Relaxed crystal structures

NiAlGe2 (I4/mmm), relaxed in r2SCAN:
{"group": "I4/mmm", "cell": {"a": 3.998, "c": 15.982}, "sites": [["Ni", "4e", 0, 0, 0.1575], ["Al", "4d", 0, 0.5, 0.25], ["Ge", "8g", 0, 0.5, 0.0781]]}

NiAlGe2 (Cmce), relaxed in r2SCAN:
{"group": "Cmce", "cell": {"a": 14.767, "b": 5.717, "c": 5.763}, "sites": [["Ni", "8d", 0.0892, 0, 0], ["Al", "8f", 0, 0.1942, 0.3048], ["Ge", "16g", 0.1671, 0.3427, 0.1648]]}

NiAlGe2 (P4/nmm), no spin, relaxed in r2SCAN:
{"group": "P4/nmm", "origin": 2, "cell": {"a": 3.969, "c": 8.101}, "sites": [["Ni", "2c", 0.25, 0.25, 0.1823], ["Al", "2a", 0.75, 0.25, 0], ["Ge", "4f", 0.75, 0.25, 0.3435]]}

NiAlGe2 (R-3m), relaxed in r2SCAN:
{"group": "R-3m", "cell": {"a": 4.014, "c": 30.57}, "sites": [["Ni", "6c", 0, 0, 0.3843], ["Al", "6c", 0, 0, 0.3055], ["Ge", "6c", 0, 0, 0.072], ["Ge", "6c", 0, 0, 0.1533]]}

NiAlGe (F-43m), no spin, relaxed in r2SCAN:
{"group": "F-43m", "cell": {"a": 5.591}, "sites": [["Ni", "4a", 0, 0, 0], ["Al", "4c", 0.25, 0.25, 0.25], ["Ge", "4d", 0.75, 0.75, 0.75]]}

NiAlGe2 (P-3m1), relaxed in r2SCAN:
{"group": "P-3m1", "cell": {"a": 4.029, "c": 98.224}, "sites": [["Al", "2d", "1/3", "2/3", 0.0075], ["Ni", "2d", "2/3", "1/3", 0.0172], ["Al", "2c", 0, 0, 0.0243], ["Ni", "2d", "1/3", "2/3", 0.0326], ["Al", "2d", "2/3", "1/3", 0.0419], ["Ni", "2c", 0, 0, 0.0498], ["Al", "2d", "1/3", "2/3", 0.0583], ["Ni", "2d", "2/3", "1/3", 0.0671], ["Al", "2c", 0, 0, 0.0751], ["Ni", "2d", "1/3", "2/3", 0.0837], ["Al", "2d", "2/3", "1/3", 0.0922], ["Ni", "2c", 0, 0, 0.1004], ["Al", "2d", "1/3", "2/3", 0.109], ["Ni", "2d", "2/3", "1/3", 0.1175], ["Al", "2c", 0, 0, 0.1258], ["Ni", "2d", "1/3", "2/3", 0.1344], ["Al", "2d", "2/3", "1/3", 0.1429], ["Ni", "2c", 0, 0, 0.1508], ["Al", "2d", "1/3", "2/3", 0.1596], ["Ni", "2d", "2/3", "1/3", 0.1699], ["Ge", "2c", 0, 0, 0.1755], ["Ge", "2d", "2/3", "1/3", 0.1949], ["Ge", "2d", "1/3", "2/3", 0.2042], ["Ge", "2d", "1/3", "2/3", 0.2292], ["Ge", "2c", 0, 0, 0.2376], ["Ge", "2c", 0, 0, 0.2626], ["Ge", "2d", "2/3", "1/3", 0.2709], ["Ge", "2d", "2/3", "1/3", 0.296], ["Ge", "2d", "1/3", "2/3", 0.3042], ["Ge", "2d", "1/3", "2/3", 0.3293], ["Ge", "2c", 0, 0, 0.3376], ["Ge", "2c", 0, 0, 0.3626], ["Ge", "2d", "2/3", "1/3", 0.3709], ["Ge", "2d", "2/3", "1/3", 0.3959], ["Ge", "2d", "1/3", "2/3", 0.4042], ["Ge", "2d", "1/3", "2/3", 0.4292], ["Ge", "2c", 0, 0, 0.4375], ["Ge", "2c", 0, 0, 0.4625], ["Ge", "2d", "2/3", "1/3", 0.4708], ["Ge", "2d", "2/3", "1/3", 0.4959]]}

NiAlGe2 (P-3m1), relaxed in r2SCAN:
{"group": "P-3m1", "cell": {"a": 4.028, "c": 99.41}, "sites": [["Ge", "2d", "1/3", "2/3", 0.008], ["Ni", "2d", "2/3", "1/3", 0.0159], ["Al", "2c", 0, 0, 0.0246], ["Ni", "2d", "1/3", "2/3", 0.032], ["Al", "2d", "2/3", "1/3", 0.0412], ["Ni", "2c", 0, 0, 0.0494], ["Al", "2d", "1/3", "2/3", 0.0575], ["Ni", "2d", "2/3", "1/3", 0.0661], ["Al", "2c", 0, 0, 0.0742], ["Ni", "2d", "1/3", "2/3", 0.0826], ["Al", "2d", "2/3", "1/3", 0.091], ["Ni", "2c", 0, 0, 0.0991], ["Al", "2d", "1/3", "2/3", 0.1077], ["Ni", "2d", "2/3", "1/3", 0.1158], ["Al", "2c", 0, 0, 0.1241], ["Ni", "2d", "1/3", "2/3", 0.133], ["Al", "2d", "2/3", "1/3", 0.1405], ["Ni", "2c", 0, 0, 0.1491], ["Al", "2d", "1/3", "2/3", 0.1586], ["Ni", "2d", "2/3", "1/3", 0.1641], ["Al", "2c", 0, 0, 0.1742], ["Ge", "2c", 0, 0, 0.1993], ["Ge", "2d", "1/3", "2/3", 0.2075], ["Ge", "2d", "1/3", "2/3", 0.2323], ["Ge", "2d", "2/3", "1/3", 0.2405], ["Ge", "2d", "2/3", "1/3", 0.2652], ["Ge", "2c", 0, 0, 0.2734], ["Ge", "2c", 0, 0, 0.2982], ["Ge", "2d", "1/3", "2/3", 0.3064], ["Ge", "2d", "1/3", "2/3", 0.3311], ["Ge", "2d", "2/3", "1/3", 0.3393], ["Ge", "2d", "2/3", "1/3", 0.364], ["Ge", "2c", 0, 0, 0.3722], ["Ge", "2c", 0, 0, 0.3969], ["Ge", "2d", "1/3", "2/3", 0.4051], ["Ge", "2d", "1/3", "2/3", 0.4301], ["Ge", "2c", 0, 0, 0.4383], ["Ge", "2c", 0, 0, 0.463], ["Ge", "2d", "2/3", "1/3", 0.4712], ["Ge", "2d", "2/3", "1/3", 0.4959]]}

NiAlGe2 (Cmmm), relaxed in r2SCAN:
{"group": "Cmmm", "cell": {"a": 4.026, "b": 172.676, "c": 4.023}, "sites": [["Ni", "2a", 0, 0, 0], ["Ni", "2c", 0.5, 0, 0.5], ["Al", "4i", 0.5, 0.0083, 0], ["Al", "4j", 0, 0.0083, 0.5], ["Ni", "4i", 0, 0.0167, 0], ["Ni", "4j", 0.5, 0.0167, 0.5], ["Al", "4i", 0.5, 0.0251, 0], ["Al", "4j", 0, 0.0251, 0.5], ["Ni", "4i", 0, 0.0334, 0], ["Ni", "4j", 0.5, 0.0334, 0.5], ["Al", "4i", 0.5, 0.0418, 0], ["Al", "4j", 0, 0.0418, 0.5], ["Ni", "4i", 0, 0.0502, 0], ["Ni", "4j", 0.5, 0.0502, 0.5], ["Al", "4i", 0.5, 0.0584, 0], ["Al", "4j", 0, 0.0585, 0.5], ["Ni", "4i", 0, 0.0668, 0], ["Ni", "4j", 0.5, 0.0666, 0.5], ["Al", "4i", 0.5, 0.0751, 0], ["Al", "4j", 0, 0.0754, 0.5], ["Ni", "4i", 0, 0.0828, 0], ["Ge", "4i", 0.5, 0.0901, 0], ["Ge", "4j", 0.5, 0.0982, 0.5], ["Ge", "4j", 0, 0.1065, 0.5], ["Ge", "4i", 0, 0.1147, 0], ["Ge", "4i", 0.5, 0.1229, 0], ["Ge", "4j", 0.5, 0.1311, 0.5], ["Ge", "4j", 0, 0.1393, 0.5], ["Ge", "4i", 0, 0.1475, 0], ["Ge", "4i", 0.5, 0.1557, 0], ["Ge", "4j", 0.5, 0.1639, 0.5], ["Ge", "4j", 0, 0.1721, 0.5], ["Ge", "4i", 0, 0.1803, 0], ["Ge", "4i", 0.5, 0.1885, 0], ["Ge", "4j", 0.5, 0.1967, 0.5], ["Ge", "4j", 0, 0.2049, 0.5], ["Ge", "4i", 0, 0.2131, 0], ["Ge", "4i", 0.5, 0.2213, 0], ["Ge", "4j", 0.5, 0.2295, 0.5], ["Ge", "4j", 0, 0.2377, 0.5], ["Ge", "4i", 0, 0.2459, 0]]}

NiAlGe2 (Pnma), relaxed in r2SCAN:
{"group": "Pnma", "cell": {"a": 7.159, "b": 7.404, "c": 4.743}, "sites": [["Ni", "4c", 0.865, 0.25, 0.9657], ["Al", "4c", -0.0472, 0.25, 0.4613], ["Ge", "8d", 0.1515, 0.049, 0.8154]]}

NiAlGe2 (P3m1), relaxed in r2SCAN:
{"group": "P3m1", "cell": {"a": 4.028, "c": 98.998}, "sites": [["Ge", "1a", 0, 0, 0.826], ["Ni", "1b", "1/3", "2/3", 0.8347], ["Al", "1c", "2/3", "1/3", 0.8411], ["Ni", "1a", 0, 0, 0.8506], ["Al", "1b", "1/3", "2/3", 0.8591], ["Ni", "1c", "2/3", "1/3", 0.8666], ["Al", "1a", 0, 0, 0.8756], ["Ni", "1b", "1/3", "2/3", 0.884], ["Al", "1c", "2/3", "1/3", 0.892], ["Ni", "1a", 0, 0, 0.9007], ["Al", "1b", "1/3", "2/3", 0.9089], ["Ni", "1c", "2/3", "1/3", 0.9172], ["Al", "1a", 0, 0, 0.9257], ["Ni", "1b", "1/3", "2/3", 0.934], ["Al", "1c", "2/3", "1/3", 0.9424], ["Ni", "1a", 0, 0, 0.9508], ["Al", "1b", "1/3", "2/3", 0.9591], ["Ni", "1c", "2/3", "1/3", 0.9675], ["Al", "1a", 0, 0, 0.9759], ["Ni", "1b", "1/3", "2/3", 0.9842], ["Al", "1c", "2/3", "1/3", 0.9926], ["Ni", "1a", 0, 0, 0.001], ["Al", "1b", "1/3", "2/3", 0.0093], ["Ni", "1c", "2/3", "1/3", 0.0177], ["Al", "1a", 0, 0, 0.0261], ["Ni", "1b", "1/3", "2/3", 0.0344], ["Al", "1c", "2/3", "1/3", 0.0428], ["Ni", "1a", 0, 0, 0.0512], ["Al", "1b", "1/3", "2/3", 0.0595], ["Ni", "1c", "2/3", "1/3", 0.068], ["Al", "1a", 0, 0, 0.0763], ["Ni", "1b", "1/3", "2/3", 0.0845], ["Al", "1c", "2/3", "1/3", 0.0931], ["Ni", "1a", 0, 0, 0.1013], ["Al", "1b", "1/3", "2/3", 0.1096], ["Ni", "1c", "2/3", "1/3", 0.1185], ["Al", "1a", 0, 0, 0.1267], ["Ni", "1b", "1/3", "2/3", 0.1343], ["Al", "1c", "2/3", "1/3", 0.1431], ["Al", "1b", "1/3", "2/3", 0.1592], ["Ni", "1c", "2/3", "1/3", 0.1671], ["Ge", "1a", 0, 0, 0.1727], ["Ge", "1a", 0, 0, 0.1977], ["Ge", "1b", "1/3", "2/3", 0.2059], ["Ge", "1b", "1/3", "2/3", 0.2308], ["Ge", "1c", "2/3", "1/3", 0.239], ["Ge", "1c", "2/3", "1/3", 0.2639], ["Ge", "1a", 0, 0, 0.2721], ["Ge", "1a", 0, 0, 0.2969], ["Ge", "1b", "1/3", "2/3", 0.3051], ["Ge", "1b", "1/3", "2/3", 0.33], ["Ge", "1c", "2/3", "1/3", 0.3382], ["Ge", "1c", "2/3", "1/3", 0.363], ["Ge", "1a", 0, 0, 0.3712], ["Ge", "1a", 0, 0, 0.396], ["Ge", "1b", "1/3", "2/3", 0.4043], ["Ge", "1b", "1/3", "2/3", 0.4293], ["Ge", "1a", 0, 0, 0.4376], ["Ge", "1a", 0, 0, 0.4624], ["Ge", "1c", "2/3", "1/3", 0.4706], ["Ge", "1c", "2/3", "1/3", 0.4954], ["Ge", "1b", "1/3", "2/3", 0.5036], ["Ge", "1b", "1/3", "2/3", 0.5285], ["Ge", "1a", 0, 0, 0.5367], ["Ge", "1a", 0, 0, 0.5615], ["Ge", "1c", "2/3", "1/3", 0.5697], ["Ge", "1c", "2/3", "1/3", 0.5948], ["Ge", "1a", 0, 0, 0.603], ["Ge", "1a", 0, 0, 0.6278], ["Ge", "1b", "1/3", "2/3", 0.6361], ["Ge", "1b", "1/3", "2/3", 0.6609], ["Ge", "1c", "2/3", "1/3", 0.6691], ["Ge", "1c", "2/3", "1/3", 0.6939], ["Ge", "1a", 0, 0, 0.7022], ["Ge", "1a", 0, 0, 0.727], ["Ge", "1b", "1/3", "2/3", 0.7352], ["Ge", "1b", "1/3", "2/3", 0.7601], ["Ge", "1c", "2/3", "1/3", 0.7683], ["Ge", "1c", "2/3", "1/3", 0.7932], ["Ge", "1a", 0, 0, 0.8013]]}

NiAlGe (P4/nmm), no spin, relaxed in r2SCAN:
{"group": "P4/nmm", "origin": 2, "cell": {"a": 4.015, "c": 5.527}, "sites": [["Ni", "2c", 0.25, 0.25, 0.2558], ["Al", "2a", 0.75, 0.25, 0], ["Ge", "2b", 0.75, 0.25, 0.5]]}

NiAlGe2 (R-3m), relaxed in r2SCAN:
{"group": "R-3m", "cell": {"a": 4.004, "c": 115.252}, "sites": [["Ni", "6c", 0, 0, 0.0422], ["Ni", "6c", 0, 0, 0.0839], ["Ni", "6c", 0, 0, 0.2785], ["Ni", "6c", 0, 0, 0.3199], ["Al", "6c", 0, 0, 0.0208], ["Al", "6c", 0, 0, 0.063], ["Al", "6c", 0, 0, 0.3817], ["Al", "6c", 0, 0, 0.4216], ["Ge", "6c", 0, 0, 0.1045], ["Ge", "6c", 0, 0, 0.1418], ["Ge", "6c", 0, 0, 0.1631], ["Ge", "6c", 0, 0, 0.2575], ["Ge", "6c", 0, 0, 0.2994], ["Ge", "6c", 0, 0, 0.3409], ["Ge", "6c", 0, 0, 0.4465], ["Ge", "6c", 0, 0, 0.468]]}
